Relaxed structures: P-31m SrSb2O6(11-20) on I-42d CuGaS2(103)

2 cells of SrSb2O6(11-20) on 2 of CuGaS2(103), with [0001] along [010]; the film is strained by +4.0% and −0.8% in the plane and −1.6% along its normal. The learned potential PET-MAD placed the film on the substrate, for up to three pairs of terminations. DFT then relaxed up to 6 Å on each side of the interface, with the rest of the substrate held and the rest of the film rigid, and the same atoms of each slab alone.

The interface (32 Cu, 32 Ga, 84 O, 64 S, 28 Sb and 14 Sr atoms), relaxed in r2SCAN+rVV10:
254
Lattice="5.3055 0 0 0 19.0472 0 0 0 56" pbc="T T F"
S 3.676 8.848 7.247
S 1.023 18.371 7.247
Cu 2.532 0.661 7.874
S 3.888 5.256 7.865
Cu 5.185 10.185 7.874
S 1.235 14.78 7.865
Cu 4.878 7.234 8.268
Cu 2.226 16.758 8.268
S 4.034 1.616 9.034
Ga 4.896 3.707 8.951
S 1.381 11.139 9.034
Ga 2.243 13.23 8.951
Ga 2.722 9.225 9.224
Ga 0.069 18.748 9.224
S 1.332 7.414 9.655
S 3.985 16.937 9.655
Cu 2.847 5.596 9.861
Cu 0.194 15.12 9.861
S 1.325 3.845 10.391
S 3.978 13.369 10.391
Cu 2.58 1.969 10.792
Cu 5.233 11.492 10.792
S 1.306 0.111 11.14
S 3.959 9.635 11.14
Ga 0.02 7.828 11.477
Ga 2.673 17.352 11.477
S 3.961 6.007 11.84
S 1.308 15.53 11.84
Ga 0.003 4.203 12.245
Ga 2.655 13.726 12.245
S 3.979 2.358 12.587
S 1.326 11.881 12.587
Cu 0 0.533 12.953
Cu 2.653 10.057 12.953
S 1.329 8.23 13.317
S 3.982 17.754 13.317
Cu 2.653 6.403 13.682
Cu 0 15.927 13.682
S 1.326 4.579 14.047
S 3.979 14.102 14.047
Ga 2.653 2.75 14.41
Ga 0 12.274 14.41
S 1.324 0.923 14.774
S 3.977 10.447 14.774
Ga 0 8.62 15.139
Ga 2.653 18.144 15.139
S 3.979 6.791 15.502
S 1.326 16.315 15.502
Cu 0 4.967 15.867
Cu 2.653 14.49 15.867
S 3.982 3.14 16.232
S 1.329 12.664 16.232
Cu 0 1.313 16.596
Cu 2.653 10.837 16.596
S 1.326 9.012 16.962
S 3.979 18.536 16.962
Ga 2.653 7.183 17.324
Ga 0 16.707 17.324
S 1.324 5.357 17.689
S 3.977 14.88 17.689
Ga 2.653 3.53 18.053
Ga 0 13.054 18.053
S 1.326 1.701 18.416
S 3.979 11.225 18.416
Cu 0 9.4 18.782
Cu 2.653 18.924 18.782
S 3.982 7.573 19.146
S 1.329 17.097 19.146
Cu 0 5.747 19.51
Cu 2.653 15.27 19.51
S 3.979 3.922 19.876
S 1.326 13.446 19.876
Ga 0 2.093 20.239
Ga 2.653 11.617 20.239
S 3.977 0.267 20.603
S 1.324 9.79 20.603
Ga 2.653 7.963 20.967
Ga 0 17.487 20.967
S 1.326 6.135 21.33
S 3.979 15.658 21.33
Cu 2.653 4.31 21.696
Cu 0 13.834 21.696
S 1.329 2.483 22.06
S 3.982 12.007 22.06
Cu 2.653 0.657 22.424
Cu 0 10.18 22.424
S 3.979 8.356 22.79
S 1.326 17.879 22.79
Ga 0 6.527 23.153
Ga 2.653 16.05 23.153
S 3.977 4.7 23.517
S 1.324 14.224 23.517
Ga 0 2.873 23.881
Ga 2.653 12.397 23.881
S 3.979 1.045 24.244
S 1.326 10.568 24.244
Cu 2.625 8.728 24.584
Cu 0.009 18.256 24.641
S 1.303 6.912 24.981
S 3.985 16.429 25.006
Cu 2.671 5.116 25.346
Cu 0.052 14.63 25.397
S 1.337 3.29 25.683
S 3.981 12.813 25.709
Ga 2.608 1.417 25.998
Ga 5.284 10.976 26.047
S 3.938 9.154 26.394
S 1.359 18.604 26.477
Ga 5.269 7.347 26.791
Ga 2.742 16.772 26.915
S 3.904 5.546 27.225
S 1.374 14.969 27.248
Cu 0.002 3.773 27.479
Cu 2.739 13.173 27.609
S 4.076 1.859 27.671
S 1.348 11.352 27.821
Cu 2.616 9.491 28.2
Cu 5.155 18.95 28.21
S 1.135 7.794 28.647
S 4.009 17.085 28.788
Ga 2.484 6.051 28.961
Ga 0.114 15.295 29.146
Ga 2.584 2.266 29.264
S 1.265 4.114 29.365
S 4.047 13.486 29.473
S 1.494 0.316 29.642
Ga 0.044 11.603 29.647
S 3.857 9.939 30.031
O 3.238 6.366 30.653
O 3.577 2.32 30.837
O 0.933 15.359 30.833
O 1.145 11.766 31.137
O 1.271 0.671 31.292
O 1.43 8.79 31.546
Sb 2.168 16.615 31.776
Sb 2.404 10.505 31.96
Sr 5.024 4.23 32.055
Sb 2.726 7.452 32.15
Sb 2.969 1.126 32.238
Sr 5.14 13.664 32.34
O 3.869 18.601 32.627
O 3.338 15.314 32.81
O 3.623 8.977 32.891
O 3.513 11.904 32.911
O 3.771 6.028 33.163
O 3.911 2.507 33.338
O 1.413 6.928 33.539
O 1.248 16.485 33.608
O 1.641 1.327 33.711
O 1.428 10.722 33.714
O 1.521 4.162 33.985
O 1.358 13.631 34.197
Sb 2.48 15.244 34.62
Sr 5.259 18.462 34.645
Sb 2.545 5.743 34.689
Sr 5.276 8.911 34.678
Sb 2.545 12.086 34.654
Sb 2.604 2.666 34.792
O 3.676 13.697 35.177
O 3.6 4.244 35.471
O 3.617 16.644 35.541
O 3.64 7.144 35.619
O 3.696 10.745 35.617
O 3.713 1.243 35.691
O 1.432 6.027 36.296
O 1.501 11.849 36.335
O 1.48 15.509 36.325
O 1.467 2.344 36.359
O 1.507 8.915 36.65
O 1.507 18.439 36.65
Sb 2.609 0.956 37.277
Sr 5.262 4.153 37.278
Sb 2.611 7.351 37.278
Sb 2.609 10.479 37.277
Sr 5.262 13.677 37.278
Sb 2.611 16.874 37.278
O 3.713 8.915 37.903
O 3.713 18.439 37.903
O 3.707 2.348 38.238
O 3.709 5.96 38.239
O 3.707 11.872 38.238
O 3.709 15.484 38.239
O 1.515 1.193 38.918
O 1.512 7.112 38.917
O 1.515 10.716 38.918
O 1.512 16.635 38.917
O 1.507 4.153 39.249
O 1.507 13.677 39.249
Sb 2.611 2.589 39.877
Sb 2.609 5.717 39.877
Sr 5.262 8.915 39.878
Sb 2.611 12.113 39.877
Sb 2.609 15.241 39.877
Sr 5.262 18.439 39.878
O 3.713 4.153 40.503
O 3.713 13.677 40.503
O 3.709 1.198 40.839
O 3.707 7.11 40.837
O 3.709 10.722 40.839
O 3.707 16.634 40.837
O 1.512 2.35 41.517
O 1.515 5.955 41.518
O 1.512 11.874 41.517
O 1.515 15.478 41.518
O 1.507 8.915 41.849
O 1.507 18.439 41.849
Sb 2.609 0.956 42.476
Sr 5.262 4.153 42.477
Sb 2.611 7.351 42.477
Sb 2.609 10.479 42.476
Sr 5.262 13.677 42.477
Sb 2.611 16.874 42.477
O 3.713 8.915 43.102
O 3.713 18.439 43.102
O 3.707 2.348 43.437
O 3.709 5.96 43.438
O 3.707 11.872 43.437
O 3.709 15.484 43.438
O 1.521 1.205 44.132
O 1.518 7.099 44.13
O 1.521 10.729 44.132
O 1.518 16.622 44.13
O 1.49 4.153 44.522
O 1.49 13.677 44.522
Sb 2.628 2.587 45.091
Sb 2.628 5.719 45.091
Sb 2.628 12.11 45.091
Sb 2.628 15.243 45.091
Sr 0.115 8.915 45.189
Sr 0.115 18.438 45.189
O 3.738 4.153 45.723
O 3.738 13.677 45.723
O 3.886 1.237 45.888
O 3.883 7.072 45.886
O 3.886 10.76 45.888
O 3.883 16.596 45.886
O 1.67 2.228 46.806
O 1.67 6.077 46.806
O 1.67 11.751 46.806
O 1.67 15.601 46.806
O 1.815 8.913 47.383
O 1.815 18.437 47.383
Sb 3.08 0.956 47.643
Sb 3.08 7.349 47.642
Sb 3.08 10.48 47.643
Sb 3.08 16.873 47.642
Sr 5.153 4.153 47.756
Sr 5.153 13.677 47.756
O 4.261 8.914 48.011
O 4.261 18.438 48.011
O 3.816 2.276 48.723
O 3.813 6.028 48.722
O 3.816 11.799 48.723
O 3.813 15.551 48.722

The strained slab of P-31m SrSb2O6(11-20) alone (84 O, 28 Sb and 14 Sr atoms), relaxed in r2SCAN+rVV10:
126
Lattice="5.3055 0 0 0 19.0472 0 0 0 30.72" pbc="T T F"
O 1.317 2.254 6.543
O 1.318 6.053 6.545
O 1.317 11.778 6.543
O 1.317 15.577 6.544
O 0.855 8.916 7.365
O 0.855 18.439 7.365
Sr 5.294 4.154 7.519
Sr 5.294 13.677 7.519
Sb 2.062 0.955 7.627
Sb 2.063 7.353 7.627
Sb 2.062 10.479 7.627
Sb 2.063 16.876 7.627
O 3.333 8.916 7.814
O 3.333 18.439 7.813
O 3.497 2.207 8.428
O 3.498 6.101 8.428
O 3.498 11.73 8.428
O 3.498 15.625 8.428
O 1.292 1.258 9.39
O 1.294 7.051 9.392
O 1.292 10.781 9.391
O 1.294 16.574 9.392
O 1.469 4.154 9.515
O 1.468 13.678 9.515
Sr 5.055 8.916 10.019
Sr 5.055 18.439 10.019
Sb 2.573 2.596 10.152
Sb 2.574 5.712 10.153
Sb 2.573 12.12 10.152
Sb 2.574 15.235 10.153
O 3.744 4.153 10.652
O 3.744 13.677 10.652
O 3.672 1.205 11.09
O 3.672 7.103 11.09
O 3.671 10.729 11.089
O 3.672 16.626 11.09
O 1.547 2.418 11.838
O 1.548 5.891 11.838
O 1.547 11.941 11.838
O 1.548 15.414 11.838
O 1.488 8.916 12.118
O 1.488 18.44 12.118
Sb 2.59 0.957 12.745
Sr 5.242 4.154 12.746
Sb 2.591 7.352 12.745
Sb 2.59 10.48 12.745
Sr 5.242 13.678 12.746
Sb 2.591 16.875 12.745
O 3.694 8.916 13.371
O 3.694 18.44 13.371
O 3.688 2.349 13.706
O 3.69 5.961 13.707
O 3.688 11.873 13.706
O 3.69 15.485 13.707
O 1.495 1.194 14.386
O 1.492 7.113 14.385
O 1.495 10.717 14.386
O 1.492 16.636 14.385
O 1.488 4.154 14.717
O 1.488 13.678 14.717
Sb 2.591 2.59 15.345
Sb 2.59 5.718 15.345
Sr 5.242 8.916 15.345
Sb 2.591 12.114 15.345
Sb 2.59 15.242 15.345
Sr 5.242 18.44 15.345
O 3.694 4.154 15.97
O 3.694 13.678 15.97
O 3.69 1.199 16.306
O 3.688 7.111 16.305
O 3.69 10.723 16.306
O 3.688 16.635 16.305
O 1.492 2.351 16.984
O 1.495 5.956 16.985
O 1.492 11.875 16.984
O 1.495 15.479 16.985
O 1.488 8.916 17.317
O 1.488 18.44 17.317
Sb 2.59 0.957 17.944
Sr 5.242 4.154 17.945
Sb 2.591 7.352 17.945
Sb 2.59 10.48 17.944
Sr 5.242 13.678 17.945
Sb 2.591 16.875 17.945
O 3.694 8.916 18.57
O 3.694 18.44 18.57
O 3.688 2.349 18.905
O 3.69 5.961 18.906
O 3.688 11.873 18.905
O 3.69 15.485 18.906
O 1.501 1.206 19.599
O 1.499 7.1 19.598
O 1.501 10.73 19.599
O 1.499 16.623 19.598
O 1.471 4.154 19.99
O 1.471 13.678 19.99
Sb 2.609 2.588 20.559
Sb 2.608 5.72 20.558
Sb 2.609 12.111 20.559
Sb 2.608 15.244 20.558
Sr 0.096 8.916 20.657
Sr 0.096 18.439 20.657
O 3.718 4.154 21.191
O 3.718 13.678 21.191
O 3.866 1.238 21.356
O 3.863 7.073 21.354
O 3.866 10.761 21.356
O 3.863 16.597 21.354
O 1.65 2.229 22.274
O 1.65 6.079 22.274
O 1.65 11.752 22.274
O 1.65 15.602 22.274
O 1.796 8.914 22.851
O 1.796 18.438 22.851
Sb 3.061 0.957 23.111
Sb 3.061 7.35 23.11
Sb 3.061 10.481 23.111
Sb 3.061 16.874 23.11
Sr 5.134 4.154 23.223
Sr 5.134 13.678 23.223
O 4.242 8.915 23.479
O 4.242 18.439 23.479
O 3.796 2.277 24.191
O 3.794 6.029 24.189
O 3.796 11.8 24.191
O 3.794 15.552 24.189

The interface (32 Cu, 32 Ga, 84 O, 64 S, 28 Sb and 14 Sr atoms), relaxed in r2SCAN+rVV10:
254
Lattice="5.3055 0 0 0 19.0472 0 0 0 56" pbc="T T F"
S 3.842 0.803 7.258
S 1.189 10.327 7.258
S 1.322 6.67 8.077
S 3.975 16.194 8.077
Ga 2.185 8.774 8.273
Ga 4.838 18.298 8.273
S 1.344 3.039 8.984
S 3.997 12.563 8.984
Cu 2.83 1.152 9.225
Ga 2.302 5.022 9.18
Cu 0.177 10.675 9.225
Ga 4.955 14.546 9.18
S 3.956 8.917 9.71
S 1.304 18.44 9.71
Cu 0.097 7.101 9.984
Cu 2.75 16.625 9.984
S 4.076 5.278 10.503
S 1.424 14.801 10.503
Ga 0.002 3.321 10.783
Ga 2.654 12.845 10.783
S 3.947 1.549 11.191
S 1.295 11.072 11.191
Ga 2.679 9.28 11.562
Ga 0.026 18.803 11.562
S 1.323 7.458 11.904
S 3.976 16.982 11.904
Cu 2.633 5.607 12.256
Cu 5.286 15.131 12.256
S 1.314 3.783 12.64
S 3.967 13.306 12.64
Cu 2.653 1.97 13.015
Cu 0 11.493 13.015
S 1.326 0.145 13.381
S 3.979 9.669 13.381
Ga 0 7.84 13.744
Ga 2.653 17.364 13.744
S 3.977 6.013 14.108
S 1.324 15.537 14.108
Ga 0 4.187 14.472
Ga 2.653 13.71 14.472
S 3.979 2.358 14.835
S 1.326 11.881 14.835
Cu 0 0.533 15.201
Cu 2.653 10.057 15.201
S 1.329 8.23 15.565
S 3.982 17.754 15.565
Cu 2.653 6.403 15.929
Cu 0 15.927 15.929
S 1.326 4.579 16.295
S 3.979 14.102 16.295
Ga 2.653 2.75 16.658
Ga 0 12.274 16.658
S 1.324 0.923 17.022
S 3.977 10.447 17.022
Ga 0 8.62 17.386
Ga 2.653 18.144 17.386
S 3.979 6.791 17.749
S 1.326 16.315 17.749
Cu 0 4.967 18.115
Cu 2.653 14.49 18.115
S 3.982 3.14 18.479
S 1.329 12.664 18.479
Cu 0 1.313 18.843
Cu 2.653 10.837 18.843
S 1.326 9.012 19.209
S 3.979 18.536 19.209
Ga 2.653 7.183 19.572
Ga 0 16.707 19.572
S 1.324 5.357 19.936
S 3.977 14.88 19.936
Ga 2.653 3.53 20.301
Ga 0 13.054 20.301
S 1.326 1.701 20.663
S 3.979 11.225 20.663
Cu 0 9.4 21.029
Cu 2.653 18.924 21.029
S 3.982 7.573 21.393
S 1.329 17.097 21.393
Cu 0 5.747 21.758
Cu 2.653 15.27 21.758
S 3.979 3.922 22.123
S 1.326 13.446 22.123
Ga 0 2.093 22.486
Ga 2.653 11.617 22.486
S 3.977 0.267 22.851
S 1.324 9.79 22.851
Ga 2.653 7.963 23.215
Ga 0 17.487 23.215
S 1.326 6.135 23.578
S 3.979 15.658 23.578
Cu 2.653 4.31 23.943
Cu 0 13.834 23.943
S 1.329 2.483 24.308
S 3.982 12.007 24.308
Cu 2.653 0.657 24.672
Cu 0 10.18 24.672
S 3.995 8.337 25.018
S 1.337 17.877 25.055
Ga 2.676 16.056 25.439
Ga 0.053 6.52 25.463
S 1.279 14.257 25.744
S 4.007 4.711 25.799
Ga 2.545 12.399 26.061
Ga 0.07 2.9 26.161
S 4.073 1.02 26.449
S 1.233 10.576 26.492
Cu 2.511 8.703 26.697
Cu 0.07 18.257 26.934
S 1.349 6.866 27.329
S 3.995 16.447 27.279
Cu 5.224 14.536 27.567
S 1.623 3.288 27.84
Cu 2.976 5.212 27.859
S 3.773 12.801 27.904
Ga 4.985 10.909 28.172
Ga 2.807 1.366 28.32
S 3.719 9.095 28.541
S 1.454 18.592 28.748
Ga 5.251 7.508 29.11
Ga 2.582 16.594 29.101
Cu 5.279 3.802 29.205
S 1.123 14.943 29.421
Cu 2.204 12.937 29.563
S 4.518 1.807 29.84
S 4.207 5.59 29.764
S 0.677 11.211 30.162
Cu 0.794 0.382 30.735
Cu 1.308 9.069 30.652
O 3.386 16.711 30.784
O 2.263 7.517 31.143
O 2.07 3.114 31.286
O 3.222 12.956 31.264
O 2.826 10.014 31.673
O 2.501 0.278 31.864
Sb 3.452 2.099 32.025
Sr 1.357 5.236 32.102
Sb 3.834 8.319 32.079
Sb 4.124 11.485 32.065
Sb 3.869 17.897 32.179
Sr 1.523 14.541 32.289
O 5.003 0.402 32.516
O 5.101 9.798 32.734
O 4.789 3.396 32.84
O 4.94 6.832 32.92
O 5.151 16.549 32.98
O 0.069 12.73 33.089
O 2.918 8.064 33.819
O 3.123 11.709 33.795
O 2.88 17.42 33.787
O 2.849 2.145 33.907
O 3.124 14.604 34.093
O 2.859 5.128 34.17
Sr 1.389 0.339 34.648
Sr 1.48 9.925 34.643
Sb 4.029 3.561 34.676
Sb 4.045 6.671 34.693
Sb 4.241 13.045 34.697
Sb 4.181 16.169 34.696
O 5.197 5.101 35.219
O 0.074 14.651 35.214
O 5.21 2.18 35.576
O 5.231 8.03 35.599
O 5.253 17.588 35.61
O 0.034 11.708 35.688
O 3.14 12.864 36.338
O 3.12 16.401 36.35
O 3.066 3.316 36.39
O 3.052 6.92 36.382
O 3.086 0.348 36.648
O 3.086 9.872 36.648
Sb 4.188 1.913 37.275
Sr 1.535 5.11 37.276
Sb 4.19 8.308 37.276
Sb 4.188 11.436 37.275
Sr 1.535 14.634 37.276
Sb 4.19 17.832 37.276
O 5.292 0.349 37.901
O 5.292 9.872 37.901
O 5.286 3.305 38.236
O 5.288 6.917 38.237
O 5.286 12.829 38.236
O 5.288 16.441 38.237
O 3.094 2.15 38.916
O 3.091 8.069 38.915
O 3.094 11.674 38.916
O 3.091 17.593 38.915
O 3.086 5.11 39.248
O 3.086 14.634 39.248
Sr 1.535 0.349 39.876
Sb 4.19 3.546 39.876
Sb 4.188 6.675 39.875
Sr 1.535 9.872 39.876
Sb 4.19 13.07 39.876
Sb 4.188 16.198 39.875
O 5.292 5.111 40.501
O 5.292 14.634 40.501
O 5.288 2.155 40.837
O 5.286 8.067 40.836
O 5.288 11.679 40.837
O 5.286 17.591 40.836
O 3.091 3.307 41.515
O 3.094 6.912 41.516
O 3.091 12.831 41.515
O 3.094 16.435 41.516
O 3.086 0.348 41.847
O 3.086 9.872 41.847
Sb 4.188 1.913 42.474
Sr 1.535 5.11 42.475
Sb 4.19 8.308 42.475
Sb 4.188 11.436 42.474
Sr 1.535 14.634 42.475
Sb 4.19 17.832 42.475
O 5.292 0.349 43.1
O 5.292 9.872 43.1
O 5.286 3.305 43.435
O 5.288 6.917 43.436
O 5.286 12.829 43.435
O 5.288 16.441 43.436
O 3.1 2.162 44.13
O 3.098 8.056 44.128
O 3.1 11.686 44.13
O 3.098 17.579 44.128
O 3.069 5.11 44.521
O 3.069 14.634 44.521
Sb 4.207 3.544 45.09
Sb 4.207 6.676 45.089
Sb 4.207 13.067 45.09
Sb 4.207 16.2 45.089
Sr 1.694 0.348 45.187
Sr 1.694 9.872 45.187
O 0.011 5.11 45.721
O 0.011 14.634 45.721
O 0.159 2.194 45.886
O 0.156 8.029 45.884
O 0.159 11.717 45.886
O 0.156 17.553 45.884
O 3.249 3.185 46.805
O 3.249 7.035 46.804
O 3.249 12.708 46.805
O 3.249 16.558 46.804
O 3.394 0.347 47.381
O 3.394 9.87 47.381
Sb 4.659 1.913 47.641
Sb 4.659 8.306 47.64
Sb 4.659 11.437 47.641
Sb 4.659 17.83 47.64
Sr 1.427 5.11 47.754
Sr 1.427 14.634 47.754
O 0.535 0.348 48.009
O 0.535 9.871 48.009
O 0.089 3.233 48.721
O 0.086 6.985 48.72
O 0.089 12.756 48.721
O 0.086 16.508 48.72
